Relaxed structures from a DFT study of these cases:
- bulk polar (Pca21) Hf0.5Zr0.5O2; ordered alloy, stress-free
- bulk AlB2-type ZrB2; stress-free
- a shorted capacitor of polar (Pca21) Hf0.5Zr0.5O2 (001) between Zr-ended ZrB2(0001) electrodes; 8 cation planes thick, ordered alloy, AlB2-type ZrB2 strained to fit the film, abrupt single-domain model

They can include metastable forms, forms that only their symmetry keeps from distorting, and reference structures, such as a clean host or a free molecule. Many lattices were held, and may come from another functional. Learned potentials proposed many of the starting structures, and made any amorphous part.

A periodic stack of film and electrode (60 B, 24 Hf, 96 O and 64 Zr atoms), relaxed in r2SCAN+rVV10 with its third lattice vector free:
244
Lattice="5.2453 0 0 0.0046 15.1053 0 -0.9371 -1.5288 34.069" pbc="T T T"
Zr 2.255 12.531 0.008
Hf 5.04 15.058 0.019
O 3.339 5.908 0.687
O 0.725 6.506 0.74
O 3.353 10.997 0.746
O 3.372 0.916 0.775
O 0.774 1.459 0.825
O 0.679 11.507 0.939
O 1.316 3.919 1.074
O 3.971 8.528 1.054
O 1.31 8.978 1.138
O 3.95 13.607 1.103
O 3.978 3.51 1.195
O 1.317 13.968 1.209
Zr 2.68 4.935 2.434
Hf 0.059 7.61 2.426
Zr 2.656 10.012 2.442
Zr 2.67 -0.088 2.48
Hf 0.073 2.565 2.484
Hf 0.025 12.662 2.508
O 4.421 5.962 3.216
O 1.799 6.612 3.195
O 4.439 0.922 3.262
O 1.818 1.579 3.253
O 4.387 11.02 3.289
O 1.777 11.641 3.287
O 3.73 3.587 3.725
O 1.091 3.952 3.691
O 3.714 8.624 3.667
O 1.064 8.969 3.704
O 3.711 13.663 3.726
O 1.077 14.016 3.754
Hf 4.973 -0.1 5.026
Zr 2.367 2.581 5.015
Hf 4.973 4.935 4.983
Zr 2.357 7.615 4.974
Hf 4.974 9.969 4.992
Zr 2.35 12.645 5.032
O 3.227 0.888 5.749
O 3.231 5.925 5.715
O 0.606 6.604 5.743
O 0.598 1.574 5.759
O 3.236 10.961 5.761
O 0.602 11.627 5.792
O 1.294 3.952 6.247
O 3.944 8.598 6.246
O 3.945 3.573 6.264
O 1.306 8.977 6.257
O 3.942 13.633 6.285
O 1.295 14.016 6.291
Hf 0.061 2.59 7.534
Zr 2.679 4.943 7.522
Hf 0.07 7.635 7.514
Zr 2.681 9.987 7.537
Zr 2.685 -0.096 7.554
Hf 0.07 12.664 7.557
O 1.822 1.615 8.239
O 4.441 0.912 8.289
O 4.435 5.964 8.271
O 1.809 6.639 8.259
O 4.442 10.987 8.304
O 1.819 11.679 8.28
O 3.743 3.584 8.79
O 1.101 3.965 8.784
O 3.747 8.615 8.798
O 1.102 8.992 8.808
O 3.755 13.645 8.829
O 1.109 14.034 8.831
Hf -0.264 4.937 10.033
Hf 4.955 -0.106 10.097
Zr 2.367 2.558 10.062
Zr 2.367 7.62 10.06
Hf -0.266 9.963 10.066
Zr 2.353 12.683 10.097
O 3.233 0.897 10.815
O 0.575 1.604 10.752
O 3.241 5.938 10.798
O 0.607 6.605 10.821
O 3.241 10.968 10.819
O 0.622 11.624 10.823
O 3.938 3.592 11.309
O 1.296 3.968 11.317
O 3.951 8.599 11.347
O 1.31 8.973 11.353
O 3.914 13.638 11.381
O 1.269 14.018 11.368
Hf 0.077 2.611 12.544
Zr 2.705 4.913 12.579
Hf 0.094 7.617 12.583
Zr 2.711 9.987 12.602
Hf 0.067 12.644 12.59
Zr 2.677 -0.11 12.717
O 1.817 1.681 13.165
O 1.833 6.623 13.346
O 4.48 10.912 13.349
O 4.455 0.957 13.391
O 4.454 5.951 13.393
O 1.801 11.637 13.418
O 3.814 3.547 13.835
O 1.18 3.952 13.88
O 3.821 8.565 13.893
O 1.183 8.987 13.906
O 3.821 13.483 13.9
O 1.027 14.027 13.868
Zr 2.373 2.405 15.034
Hf 4.695 -0.107 15.142
Hf -0.256 4.828 15.099
Zr 2.369 7.608 15.129
Hf -0.264 9.915 15.12
Zr 2.256 12.842 15.127
O 3.661 11.362 15.945
O 0.87 1.257 15.982
O 1.079 6.163 16.008
O 3.717 6.292 16.075
O 0.989 11.28 16.179
O 3.708 3.751 16.326
O 3.6 1.262 16.407
O 1.056 3.68 16.433
O 1.08 8.695 16.438
O 3.738 8.819 16.412
O 0.838 13.842 16.413
O 3.538 13.82 16.567
Zr 2.436 10.235 17.346
Zr 2.129 0.097 17.417
Hf -0.287 2.442 17.449
Hf -0.202 7.237 17.409
Hf -0.358 12.503 17.417
Zr 2.383 4.958 17.522
O 4.224 5.463 18.546
O 0.262 0.711 18.565
O 1.474 6.686 18.625
O 4.095 10.996 18.646
O 4.27 8.203 18.956
O 1.613 9.592 18.997
Zr 0.802 -0.896 20.214
Zr 3.529 0.603 20.232
Zr 3.434 3.636 20.229
Zr 0.728 5.14 20.227
Zr 3.388 12.663 20.233
Zr 0.874 2.095 20.25
Zr 3.364 6.642 20.275
Zr 0.73 11.16 20.282
Zr 0.781 8.14 20.363
Zr 3.408 9.655 20.365
B 2.546 -0.907 22.006
B 4.291 -0.911 22.014
B -0.058 0.598 22.027
B 1.692 0.598 22.007
B 2.569 2.109 22.013
B 4.312 2.112 22.016
B -0.074 3.614 22.017
B 1.676 3.625 22.014
B 2.53 5.117 22.039
B 4.276 5.121 22.039
B 2.522 11.185 22.047
B -0.09 12.695 22.028
B 1.656 12.69 22.019
B -0.103 6.622 22.051
B 1.651 6.623 22.056
B 2.531 8.141 22.083
B 4.276 8.141 22.087
B -0.089 9.664 22.081
B 1.657 9.665 22.085
B 4.276 11.184 22.056
Zr 0.798 2.105 23.85
Zr 0.796 -0.906 23.853
Zr 3.422 0.599 23.851
Zr 3.418 3.61 23.856
Zr 0.791 5.115 23.862
Zr 3.406 6.625 23.872
Zr 0.781 8.145 23.874
Zr 3.407 9.667 23.875
Zr 0.788 11.186 23.87
Zr 3.414 12.694 23.86
B 2.538 -0.908 25.677
B 4.287 -0.907 25.674
B -0.083 0.598 25.677
B 1.665 0.599 25.676
B 2.54 2.103 25.676
B 4.288 2.104 25.674
B -0.085 3.61 25.676
B 1.664 3.611 25.676
B 2.537 5.119 25.678
B 4.286 5.12 25.674
B -0.086 6.632 25.678
B 1.663 6.633 25.677
B 2.537 8.147 25.678
B 4.285 8.149 25.678
B -0.084 9.662 25.679
B 1.663 9.663 25.678
B 2.538 11.178 25.678
B 4.287 11.178 25.677
B -0.082 12.689 25.679
B 1.666 12.69 25.678
Zr 0.789 -0.902 27.502
Zr 3.41 0.597 27.502
Zr 0.786 2.099 27.499
Zr 3.41 3.61 27.493
Zr 0.786 5.12 27.486
Zr 3.411 6.631 27.483
Zr 0.791 8.145 27.485
Zr 3.417 9.657 27.486
Zr 0.794 11.179 27.486
Zr 3.415 12.696 27.494
B 4.288 -0.902 29.348
B 2.532 2.102 29.315
B 4.28 2.101 29.338
B -0.094 3.614 29.314
B 1.648 3.617 29.31
B 2.53 5.127 29.308
B 4.277 5.125 29.302
B -0.082 6.635 29.296
B 1.668 6.631 29.306
B 2.547 8.139 29.292
B 4.296 8.138 29.308
B -0.08 9.65 29.281
B 1.672 9.653 29.289
B 2.539 11.172 29.282
B 4.284 11.173 29.283
B -0.082 12.689 29.307
B 1.667 12.695 29.321
B 2.541 -0.906 29.351
B -0.084 0.597 29.359
B 1.665 0.598 29.353
Zr 3.373 3.604 31.045
Zr 3.425 9.662 31.031
Zr 0.779 11.151 31.008
Zr 0.769 -0.931 31.142
Zr 0.819 2.131 31.113
Zr 0.732 5.159 31.053
Zr 3.433 6.633 31.096
Zr 0.835 8.148 31.075
Zr 3.436 12.65 31.061
Zr 3.4 0.615 31.175
O 2.509 11.143 32.436
O 2.658 8.117 32.532
O -0.025 9.635 32.527
O 2.585 2.25 32.646
O -0.092 6.839 32.639
O -0.026 12.502 32.619
Zr 1.506 0.971 34.02
Hf 4.071 3.371 34.05
Zr 1.443 6.005 34.011
Hf 4.146 8.421 33.971
